Relaxed structures: P-4m2 CdZnTe2(112) [zincblende (110)] on Pna21 LiB3O5(100)

2 cells of CdZnTe2(112) on 3 of LiB3O5(100), with [11-1] along [01-1]; the film is strained by +1.1% and +0.2% in the plane and −0.6% along its normal. The learned potential PET-MAD placed the film on the substrate, for up to three pairs of terminations. DFT then relaxed up to 6 Å on each side of the interface, with the rest of the substrate held and the rest of the film rigid, and the same atoms of each slab alone.

The interface (90 B, 20 Cd, 30 Li, 150 O, 40 Te and 20 Zn atoms), relaxed in r2SCAN+rVV10:
350
Lattice="5.168 7.3279 0 -10.336 7.3279 0 0 0 60.48" pbc="T T F"
O -6.546 5.808 7.554
O -1.378 5.808 7.554
O 3.79 5.808 7.554
Li -2.835 4.88 7.779
Li 2.333 4.88 7.779
Li -2.835 12.208 7.779
B -5.719 6.177 8.46
B -0.551 6.177 8.46
B -5.719 13.505 8.46
O -4.422 5.587 8.635
O 0.746 5.587 8.635
O -4.422 12.915 8.635
O -5.987 7.164 9.467
O -0.819 7.164 9.467
O 4.349 7.164 9.467
B -3.785 5.574 9.847
B 1.383 5.574 9.847
B -3.785 12.902 9.847
O -2.861 4.622 10.021
O 2.307 4.622 10.021
O -2.861 11.95 10.021
B -5.227 7.316 10.564
B -0.059 7.316 10.564
B 5.109 7.316 10.564
O -4.083 6.553 10.8
O 1.085 6.553 10.8
O -4.083 13.88 10.8
O -1.371 3.004 10.914
O -6.539 10.332 10.914
O -1.371 10.332 10.914
B -2.294 4.096 11.242
B 2.874 4.096 11.242
B -2.294 11.424 11.242
O -0.398 0.892 11.546
B -1.438 1.834 11.527
O -5.566 8.22 11.546
O -0.398 8.22 11.546
B -6.606 9.162 11.527
B -1.438 9.162 11.527
O -6.707 5.192 11.926
O -1.539 5.192 11.926
O 3.629 5.192 11.926
O -3.353 3.664 12.17
O 1.815 3.664 12.17
O -3.353 10.992 12.17
Li -7.874 6.777 12.253
Li -2.706 6.777 12.253
Li 2.462 6.777 12.253
O -7.682 8.769 12.321
O -2.514 8.769 12.321
O 2.654 8.769 12.321
B -3.362 2.467 12.779
B -8.53 9.795 12.779
B -3.362 9.795 12.779
B -5.915 4.878 12.985
B -0.747 4.878 12.985
B -5.915 12.206 12.985
O -5.018 5.87 13.4
O 0.15 5.87 13.4
O -5.018 13.198 13.4
Li -0.004 0.508 13.641
O -0.778 3.704 13.642
Li -5.172 7.836 13.641
Li -0.004 7.836 13.641
O -5.946 11.032 13.642
O -0.778 11.032 13.642
O 1.022 2.164 13.859
O -4.146 9.492 13.859
O 1.022 9.492 13.859
B -3.95 5.494 14.196
B 1.218 5.494 14.196
O -8.103 6.413 14.192
O -2.936 6.413 14.192
O 2.232 6.413 14.192
B -3.95 12.822 14.196
B 0.273 3.248 14.544
B -4.895 10.576 14.544
B 0.273 10.576 14.544
O -3.945 4.335 14.903
O 1.223 4.335 14.903
O -3.945 11.663 14.903
O -6.529 7.999 15.055
O -1.361 7.999 15.055
O 3.807 7.999 15.055
B -7.479 6.912 15.414
B -2.311 6.912 15.414
B 2.857 6.912 15.414
B -1.366 1.83 15.762
O -0.351 2.749 15.766
B -6.534 9.158 15.762
B -1.366 9.158 15.762
O -5.519 10.077 15.766
O -0.351 10.077 15.766
O -6.726 5.818 16.071
O -1.558 5.818 16.071
O 3.61 5.818 16.071
Li -2.592 4.154 16.348
Li 2.576 4.154 16.348
O -8.534 7.356 16.327
O -3.366 7.356 16.327
O 1.802 7.356 16.327
Li -2.592 11.482 16.348
O -2.439 2.197 16.567
O -7.607 9.524 16.567
O -2.439 9.524 16.567
B -8.509 8.539 16.975
B -3.341 8.539 16.975
B 1.827 8.539 16.975
B -5.925 6.116 17.134
B -0.757 6.116 17.134
B -5.925 13.444 17.134
O -5.023 5.131 17.542
O 0.145 5.131 17.542
O -5.023 12.459 17.542
Li -0.008 3.174 17.761
O -5.95 7.3 17.782
O -0.782 7.3 17.782
O 4.386 7.3 17.782
Li -5.176 10.502 17.761
Li -0.008 10.502 17.761
O 1.026 1.51 18.038
O -4.142 8.837 18.038
O 1.026 8.837 18.038
O -2.935 4.579 18.343
O 2.233 4.579 18.343
B -3.95 5.498 18.347
B 1.218 5.498 18.347
O -2.935 11.907 18.343
B -3.95 12.826 18.347
B 0.273 0.416 18.695
B -4.895 7.744 18.695
B 0.273 7.744 18.695
O -9.113 6.657 19.054
O -3.945 6.657 19.054
O 1.223 6.657 19.054
O -1.361 2.993 19.206
O -6.529 10.321 19.206
O -1.361 10.321 19.206
B -2.311 4.08 19.565
B 2.857 4.08 19.565
B -2.311 11.408 19.565
O -0.351 0.915 19.917
B -1.366 1.834 19.913
O -5.519 8.243 19.917
O -0.351 8.243 19.917
B -6.534 9.162 19.913
B -1.366 9.162 19.913
O -6.726 5.173 20.222
O -1.558 5.173 20.222
O 3.61 5.173 20.222
O -3.366 3.636 20.478
O 1.802 3.636 20.478
Li -7.76 6.838 20.499
Li -2.592 6.838 20.499
Li 2.576 6.838 20.499
O -3.366 10.964 20.478
O -7.607 8.795 20.718
O -2.439 8.795 20.718
O 2.729 8.795 20.718
B -3.341 2.453 21.126
B -8.509 9.78 21.126
B -3.341 9.78 21.126
B -5.925 4.875 21.285
B -0.757 4.875 21.285
B -5.925 12.203 21.285
O -5.023 5.861 21.693
O 0.145 5.861 21.693
O -5.023 13.188 21.693
Li -0.008 0.49 21.912
O -0.782 3.692 21.933
Li -5.176 7.818 21.912
Li -0.008 7.818 21.912
O -5.95 11.02 21.933
O -0.782 11.02 21.933
O 1.026 2.155 22.189
O -4.142 9.482 22.189
O 1.026 9.482 22.189
B -3.95 5.494 22.498
B 1.218 5.494 22.498
O -8.103 6.413 22.494
O -2.936 6.413 22.494
O 2.232 6.413 22.494
B -3.95 12.822 22.498
B 0.273 3.248 22.846
B -4.895 10.576 22.846
B 0.273 10.576 22.846
O -3.945 4.335 23.205
O 1.223 4.335 23.205
O -3.945 11.663 23.205
O -6.529 7.999 23.357
O -1.361 7.999 23.357
O 3.807 7.999 23.357
B -7.479 6.912 23.716
B -2.311 6.912 23.716
B 2.857 6.912 23.716
B -1.366 1.83 24.064
O -0.351 2.749 24.068
B -6.534 9.158 24.064
B -1.366 9.158 24.064
O -5.519 10.077 24.068
O -0.351 10.077 24.068
O -6.751 5.797 24.388
O -1.55 5.838 24.402
O 3.608 5.835 24.413
Li -2.565 4.173 24.588
Li 2.6 4.165 24.6
O -8.531 7.358 24.63
O -3.368 7.365 24.617
O 1.797 7.377 24.607
Li -2.627 11.494 24.626
O -2.437 2.215 24.848
O -7.6 9.525 24.872
O -2.434 9.531 24.872
B -8.496 8.529 25.295
B -3.342 8.539 25.276
B 1.831 8.555 25.257
B -5.952 6.096 25.456
B -0.772 6.135 25.49
B -5.946 13.467 25.5
O -5.097 5.076 25.919
O 0.088 5.11 25.933
Li -0.093 3.116 26.015
O -5.947 7.302 26.04
Li -0.175 10.43 26.043
Li -5.272 10.459 26.021
O -5.104 12.439 25.968
O -0.767 7.321 26.127
O 4.387 7.334 26.116
O -4.155 8.845 26.324
O 1.044 8.87 26.318
O 1.051 1.517 26.36
O -2.932 4.594 26.629
O 2.206 4.546 26.693
B -4.008 5.499 26.681
B 1.176 5.5 26.709
B -4.056 12.796 26.825
O -3.056 11.817 26.891
B -4.911 7.73 26.985
B 0.332 7.761 27.016
B 0.274 0.434 27.06
O -3.964 6.66 27.315
O 1.262 6.673 27.319
O -9.158 6.658 27.407
O -1.472 2.928 27.465
O -6.613 10.249 27.479
O -1.524 10.161 27.526
B -2.605 3.711 27.627
B 2.581 3.685 27.693
B -2.728 10.83 27.797
O -5.538 8.204 28.192
O -0.306 0.996 28.265
O -0.168 8.294 28.264
B -6.343 9.243 28.416
B -1.203 1.959 28.458
B -1.155 9.194 28.461
O -3.406 3.614 28.71
O 1.844 3.578 28.821
O -3.512 10.496 28.839
O -6.958 9.292 29.639
O -1.863 2.078 29.672
O -1.77 9.124 29.672
B -3.136 2.722 29.768
B -3.169 9.439 29.765
B -8.098 10.075 29.901
Li -5.506 7.937 30.317
Li -0.064 8.365 30.328
O -3.974 8.788 30.509
O 1.119 9.81 30.677
O 1.587 2.69 31.037
Li -0.209 2.279 31.061
Te -4.754 11.177 32.414
Te 0.943 7.049 32.531
Te -7.087 7.022 32.615
Zn 1.133 9.683 32.72
Cd -7.228 9.827 32.819
Te -1.702 3.473 32.923
Cd -1.522 6.195 33.328
Zn -4.271 13.495 33.334
Te -0.58 10.854 34.535
Cd -3.346 10.107 34.583
Zn -5.813 6.202 34.764
Cd 2.001 6.24 35.02
Te -3.367 7.265 35.013
Te 4.548 7.413 35.009
Te 1.908 3.453 35.147
Zn -0.612 2.743 35.171
Te -7.005 7.21 36.992
Cd 0.498 9.982 37.006
Zn -1.975 6.344 37.125
Te -2.025 3.687 37.156
Te 0.553 7.158 37.237
Zn -7.013 9.886 37.192
Te -4.502 10.745 37.159
Cd -4.461 13.545 37.206
Te 1.975 3.598 39.264
Te -3.193 7.262 39.264
Cd -0.654 2.593 39.353
Cd -5.822 6.257 39.353
Zn 1.926 6.263 39.356
Te 4.45 7.103 39.445
Zn -3.242 9.927 39.356
Te -0.718 10.767 39.445
Te 0.659 7.228 41.487
Te -4.508 10.892 41.487
Cd -1.969 6.224 41.576
Cd -7.137 9.888 41.576
Zn 0.611 9.893 41.578
Zn -4.557 13.557 41.578
Te -2.033 3.406 41.668
Te -7.201 7.07 41.668
Te 4.512 7.195 43.71
Te -0.656 10.859 43.71
Zn -0.704 2.532 43.801
Zn -5.872 6.196 43.801
Cd 1.883 6.19 43.798
Cd -3.285 9.854 43.798
Te 1.819 3.373 43.89
Te -3.349 7.037 43.89
Te -1.971 3.498 45.932
Te -7.139 7.162 45.932
Zn -2.02 6.163 46.024
Zn -7.188 9.827 46.024
Cd 0.568 9.821 46.021
Cd -4.6 13.485 46.021
Te 0.504 7.003 46.113
Te -4.664 10.667 46.113
Cd -0.748 2.46 48.244
Te 1.881 3.465 48.155
Cd -5.916 6.124 48.244
Zn 1.833 6.129 48.247
Te -3.287 7.128 48.155
Zn -3.336 9.793 48.247
Te 4.357 6.971 48.35
Te -0.811 10.635 48.35
Te 0.524 7.109 50.342
Te -4.644 10.773 50.342
Te -2.149 3.297 50.528
Te -7.317 6.961 50.528
Zn 0.498 9.766 50.52
Zn -4.67 13.43 50.52
Cd -2.124 6.131 50.559
Cd -7.292 9.794 50.559
Zn -0.447 2.119 52.092
Zn -5.615 5.783 52.092
Cd 2.194 5.822 52.132
Cd -2.974 9.485 52.132
Te 4.638 6.954 52.786
Te -0.53 10.617 52.786
Te 1.741 3.213 52.938
Te -3.427 6.877 52.938

The strained slab of P-4m2 CdZnTe2(112) [zincblende (110)] alone (20 Cd, 40 Te and 20 Zn atoms), relaxed in r2SCAN+rVV10:
80
Lattice="5.168 7.3279 0 -10.336 7.3279 0 0 0 33.6" pbc="T T F"
Te 0.821 7.322 6.548
Te -4.347 10.986 6.548
Te -1.716 3.317 6.719
Te -6.885 6.981 6.719
Cd -1.467 5.999 7.371
Cd -6.635 9.663 7.371
Zn 1.124 9.74 7.415
Zn -4.044 13.404 7.415
Cd 1.985 6.316 8.897
Cd -3.183 9.98 8.897
Zn -0.575 2.634 8.986
Zn -5.743 6.298 8.986
Te 4.632 7.293 8.995
Te -0.536 10.957 8.995
Te 1.933 3.496 9.158
Te -3.235 7.16 9.158
Te -1.843 3.6 11.146
Te -7.011 7.264 11.146
Zn -1.885 6.27 11.278
Te 0.65 7.081 11.306
Zn -7.053 9.934 11.278
Cd 0.711 9.893 11.294
Te -4.518 10.745 11.306
Cd -4.456 13.557 11.294
Te 1.995 3.57 13.378
Te -3.173 7.234 13.378
Cd -0.634 2.565 13.467
Cd -5.802 6.229 13.467
Zn 1.946 6.235 13.47
Zn -3.222 9.899 13.47
Te 4.47 7.075 13.559
Te -0.698 10.739 13.559
Te 0.679 7.201 15.601
Te -4.489 10.864 15.601
Cd -1.95 6.196 15.69
Cd -7.117 9.86 15.69
Zn 0.631 9.865 15.692
Zn -4.537 13.529 15.692
Te -2.013 3.378 15.782
Te -7.181 7.042 15.782
Te 4.532 7.167 17.824
Te -0.636 10.831 17.824
Zn -0.685 2.504 17.915
Zn -5.853 6.168 17.915
Cd 1.903 6.162 17.912
Cd -3.265 9.826 17.912
Te 1.839 3.345 18.004
Te -3.329 7.009 18.004
Te -1.952 3.47 20.046
Te -7.12 7.134 20.046
Zn -2 6.135 20.138
Zn -7.168 9.799 20.138
Cd 0.587 9.793 20.135
Cd -4.58 13.457 20.135
Te 0.524 6.975 20.227
Te -4.644 10.639 20.227
Te 1.901 3.437 22.269
Te -3.267 7.101 22.269
Cd -0.728 2.432 22.358
Cd -5.896 6.096 22.358
Zn 1.852 6.101 22.361
Zn -3.316 9.765 22.361
Te 4.377 6.943 22.464
Te -0.791 10.607 22.464
Te 0.544 7.082 24.456
Te -4.624 10.745 24.456
Te -2.129 3.269 24.642
Te -7.297 6.933 24.642
Zn 0.518 9.738 24.634
Zn -4.65 13.402 24.634
Cd -2.104 6.103 24.673
Cd -7.272 9.767 24.673
Zn -0.427 2.091 26.206
Zn -5.595 5.755 26.206
Cd 2.214 5.794 26.246
Cd -2.954 9.457 26.246
Te 4.658 6.926 26.9
Te -0.51 10.589 26.9
Te 1.761 3.185 27.052
Te -3.407 6.849 27.052

The interface (90 B, 20 Cd, 30 Li, 150 O, 40 Te and 20 Zn atoms), relaxed in r2SCAN+rVV10:
350
Lattice="5.168 7.3279 0 -10.336 7.3279 0 0 0 57.6" pbc="T T F"
O -6.656 8.09 7.172
O -1.488 8.09 7.172
O 3.68 8.09 7.172
B -1.754 2.059 7.64
B -6.922 9.387 7.64
B -1.754 9.387 7.64
B -7.367 7.091 7.746
B -2.199 7.091 7.746
B 2.969 7.091 7.746
O -0.913 3.017 7.863
O -6.081 10.345 7.863
O -0.913 10.345 7.863
O -6.753 5.865 8.006
O -1.585 5.865 8.006
O 3.583 5.865 8.006
O -3.106 2.289 8.076
O -8.274 9.616 8.076
O -3.106 9.616 8.076
O -8.626 7.278 8.263
O -3.458 7.278 8.263
O 1.71 7.278 8.263
Li -2.412 4.109 8.398
Li 2.755 4.109 8.398
Li -2.412 11.436 8.398
B -8.872 8.568 8.713
B -3.704 8.568 8.713
B 1.464 8.568 8.713
B -5.917 6.055 9.096
B -0.749 6.055 9.096
B -5.917 13.383 9.096
O -4.954 5.122 9.405
O 0.214 5.122 9.405
O -4.954 12.449 9.405
Li -0.104 3.164 9.528
Li -5.272 10.492 9.528
Li -0.104 10.492 9.528
O -6.074 7.159 9.843
O -0.906 7.159 9.843
O 4.262 7.159 9.843
O 0.797 1.462 9.866
O -4.37 8.789 9.866
O 0.798 8.789 9.866
O -2.909 4.604 10.305
O 2.259 4.604 10.305
B -3.934 5.503 10.273
B 1.234 5.503 10.273
O -2.909 11.932 10.305
B -3.934 12.831 10.273
B 0.185 0.371 10.647
B -4.983 7.699 10.647
B 0.185 7.699 10.647
O -9.148 6.656 10.986
O -3.98 6.656 10.986
O 1.188 6.656 10.986
O -1.386 2.988 11.148
O -6.554 10.316 11.148
O -1.386 10.316 11.148
B -2.313 4.081 11.527
B 2.855 4.081 11.527
B -2.313 11.409 11.527
O -0.362 0.922 11.877
B -1.377 1.84 11.863
O -5.53 8.25 11.877
O -0.362 8.25 11.877
B -6.545 9.168 11.863
B -1.377 9.168 11.863
O -6.726 5.173 12.18
O -1.558 5.173 12.18
O 3.61 5.173 12.18
O -3.366 3.636 12.437
O 1.802 3.636 12.437
O -3.366 10.964 12.437
Li -7.76 6.838 12.457
Li -2.592 6.838 12.457
Li 2.576 6.838 12.457
O -7.607 8.795 12.676
O -2.439 8.795 12.676
O 2.729 8.795 12.676
B -3.341 2.453 13.085
B -8.509 9.78 13.085
B -3.341 9.78 13.085
B -5.925 4.875 13.243
B -0.757 4.875 13.243
B -5.925 12.203 13.243
O -5.023 5.861 13.652
O 0.145 5.861 13.652
O -5.023 13.188 13.652
Li -0.008 0.49 13.87
O -0.782 3.692 13.891
Li -5.176 7.818 13.87
Li -0.008 7.818 13.87
O -5.95 11.02 13.891
O -0.782 11.02 13.891
O 1.026 2.155 14.147
O -4.142 9.482 14.147
O 1.026 9.482 14.147
B -3.95 5.494 14.457
B 1.218 5.494 14.457
O -8.103 6.413 14.453
O -2.936 6.413 14.453
O 2.232 6.413 14.453
B -3.95 12.822 14.457
B 0.273 3.248 14.804
B -4.895 10.576 14.804
B 0.273 10.576 14.804
O -3.945 4.335 15.163
O 1.223 4.335 15.163
O -3.945 11.663 15.163
O -6.529 7.999 15.316
O -1.361 7.999 15.316
O 3.807 7.999 15.316
B -7.479 6.912 15.675
B -2.311 6.912 15.675
B 2.857 6.912 15.675
B -1.366 1.83 16.022
O -0.351 2.749 16.026
B -6.534 9.158 16.022
B -1.366 9.158 16.022
O -5.519 10.077 16.026
O -0.351 10.077 16.026
O -6.726 5.818 16.331
O -1.558 5.818 16.331
O 3.61 5.818 16.331
Li -2.592 4.154 16.609
Li 2.576 4.154 16.609
O -8.534 7.356 16.587
O -3.366 7.356 16.587
O 1.802 7.356 16.587
Li -2.592 11.482 16.609
O -2.439 2.197 16.827
O -7.607 9.524 16.827
O -2.439 9.524 16.827
B -8.509 8.539 17.236
B -3.341 8.539 17.236
B 1.827 8.539 17.236
B -5.925 6.116 17.394
B -0.757 6.116 17.394
B -5.925 13.444 17.394
O -5.023 5.131 17.803
O 0.145 5.131 17.803
O -5.023 12.459 17.803
Li -0.008 3.174 18.021
O -5.95 7.3 18.042
O -0.782 7.3 18.042
O 4.386 7.3 18.042
Li -5.176 10.502 18.021
Li -0.008 10.502 18.021
O 1.026 1.51 18.298
O -4.142 8.837 18.298
O 1.026 8.837 18.298
O -2.935 4.579 18.604
O 2.233 4.579 18.604
B -3.95 5.498 18.608
B 1.218 5.498 18.608
O -2.935 11.907 18.604
B -3.95 12.826 18.608
B 0.273 0.416 18.955
B -4.895 7.744 18.955
B 0.273 7.744 18.955
O -9.113 6.657 19.314
O -3.945 6.657 19.314
O 1.223 6.657 19.314
O -1.361 2.993 19.467
O -6.529 10.321 19.467
O -1.361 10.321 19.467
B -2.311 4.08 19.826
B 2.857 4.08 19.826
B -2.311 11.408 19.826
O -0.351 0.915 20.177
B -1.366 1.834 20.173
O -5.519 8.243 20.177
O -0.351 8.243 20.177
B -6.534 9.162 20.173
B -1.366 9.162 20.173
O -6.726 5.173 20.482
O -1.558 5.173 20.482
O 3.61 5.173 20.482
O -3.366 3.636 20.738
O 1.802 3.636 20.738
O -3.366 10.964 20.738
Li -7.76 6.838 20.76
Li -2.592 6.838 20.76
Li 2.576 6.838 20.76
O -7.607 8.795 20.978
O -2.439 8.795 20.978
O 2.729 8.795 20.978
B -3.341 2.453 21.387
B -8.509 9.78 21.387
B -3.341 9.78 21.387
B -5.925 4.875 21.545
B -0.757 4.875 21.545
B -5.925 12.203 21.545
O -5.023 5.861 21.954
O 0.145 5.861 21.954
O -5.023 13.188 21.954
Li -0.008 0.49 22.172
O -0.782 3.692 22.193
Li -5.176 7.818 22.172
Li -0.008 7.818 22.172
O -5.95 11.02 22.193
O -0.782 11.02 22.193
O 1.031 2.157 22.444
O -4.139 9.481 22.442
O 1.028 9.489 22.453
B 1.227 5.491 22.748
O 2.243 6.41 22.718
B -3.956 5.489 22.771
O -8.121 6.418 22.797
O -2.941 6.408 22.761
B -3.968 12.825 22.775
B 0.287 3.251 23.102
B -4.908 10.565 23.103
B 0.278 10.576 23.109
O -3.97 4.339 23.489
O 1.225 4.34 23.461
O -3.952 11.657 23.461
O 3.82 8.009 23.59
O -6.549 7.977 23.685
O -1.386 7.989 23.688
B 2.859 6.927 23.935
B -7.546 6.943 24.032
B -2.423 6.964 24.006
B -1.299 1.811 24.344
O -0.285 2.724 24.334
O -5.512 10.064 24.307
O -0.362 10.084 24.33
B -6.484 9.13 24.41
B -1.355 9.144 24.392
Li -2.329 11.394 24.469
O 3.558 5.823 24.623
O -3.533 7.548 24.745
O -6.908 5.828 24.781
O -1.853 5.872 24.812
O 1.795 7.415 24.802
O -8.605 7.444 24.889
Li 2.59 4.129 24.999
Li -2.653 4.115 25.121
O -2.322 2.166 25.219
O -2.401 9.568 25.23
O -7.458 9.461 25.36
B 1.907 8.539 25.529
B -3.401 8.647 25.509
B -8.425 8.525 25.668
B 4.237 6.047 25.77
B -6.222 6.031 25.936
B -1.114 6.065 25.93
Li 0.235 3.164 26.285
O 4.406 7.334 26.256
O -0.857 7.349 26.395
Li 0.21 10.466 26.418
O -5.525 12.334 26.449
O -5.598 4.971 26.516
O -0.459 5.005 26.487
O -6.032 7.297 26.463
O 1.758 4.29 26.633
O 1.037 8.743 26.584
O -4.218 8.804 26.612
O -3.423 4.202 26.822
O -9.24 8.691 26.775
B 0.906 5.231 26.91
B -4.742 7.529 26.921
B 0.425 7.52 26.855
B -4.234 5.206 26.951
B -9.969 7.521 27.021
Li -5.449 10.381 27.11
O -3.922 6.516 27.291
O 1.176 6.528 27.37
B -4.878 12.589 27.7
O -4.341 13.874 27.845
O -4.81 11.555 28.498
Te 0.753 4.545 30.043
Te 3.356 7.955 30.036
Te -4.459 8.409 30.002
Te -1.61 11.609 30.027
Zn -4.165 11.031 30.287
Cd -1.598 3.287 30.726
Cd -6.702 6.954 30.655
Zn 1.068 6.996 30.793
Cd 2.085 3.57 32.311
Cd -3.223 7.308 32.253
Zn 4.533 7.276 32.319
Te -0.568 8.274 32.336
Zn -0.6 10.953 32.341
Te -5.653 11.964 32.269
Te -3.261 4.49 32.542
Te -8.431 8.093 32.488
Te 3.321 8.258 34.493
Te -1.85 11.902 34.5
Zn -1.859 3.596 34.63
Zn -7.056 7.24 34.615
Cd 0.706 7.21 34.63
Cd -4.481 10.893 34.592
Te 0.681 4.398 34.653
Te -4.526 8.079 34.661
Te -3.15 4.564 36.725
Te -8.318 8.227 36.725
Zn 1.969 3.564 36.817
Zn -3.199 7.228 36.817
Cd 4.557 7.223 36.814
Cd -0.611 10.887 36.814
Te -0.675 8.069 36.906
Te -5.843 11.733 36.906
Te 0.702 4.53 38.948
Te -4.465 8.194 38.948
Cd -1.926 3.526 39.037
Cd -7.094 7.189 39.037
Zn 0.654 7.195 39.04
Zn -4.514 10.859 39.04
Te 3.178 8.036 39.129
Te -1.99 11.7 39.129
Te -0.613 8.161 41.171
Te -5.781 11.825 41.171
Cd 1.926 3.492 41.26
Cd -3.242 7.156 41.26
Zn 4.506 7.162 41.262
Zn -0.661 10.826 41.262
Te -3.306 4.338 41.352
Te -8.474 8.002 41.352
Te 3.24 8.128 43.394
Te -1.929 11.791 43.394
Zn -1.977 3.465 43.485
Zn -7.145 7.128 43.485
Cd 0.611 7.123 43.482
Cd -4.557 10.787 43.482
Te 0.547 4.305 43.574
Te -4.621 7.969 43.574
Te -3.244 4.43 45.616
Te -8.412 8.094 45.616
Zn 1.876 3.431 45.708
Zn -3.292 7.095 45.708
Cd 4.463 7.09 45.705
Cd -0.705 10.754 45.705
Te -0.768 7.937 45.812
Te -5.936 11.601 45.812
Te 0.567 4.411 47.803
Te -4.601 8.075 47.803
Cd -2.081 3.432 48.02
Cd -7.249 7.096 48.02
Zn 0.541 7.068 47.981
Te 3.062 7.926 47.989
Zn -4.627 10.732 47.981
Te -2.106 11.59 47.989
Cd -2.93 6.787 49.593
Zn -0.404 10.412 49.553
Cd -8.098 10.451 49.593
Zn -5.572 14.076 49.553
Te -0.487 7.919 50.247
Te -5.655 11.583 50.247
Te -3.384 4.179 50.399
Te -8.552 7.843 50.399
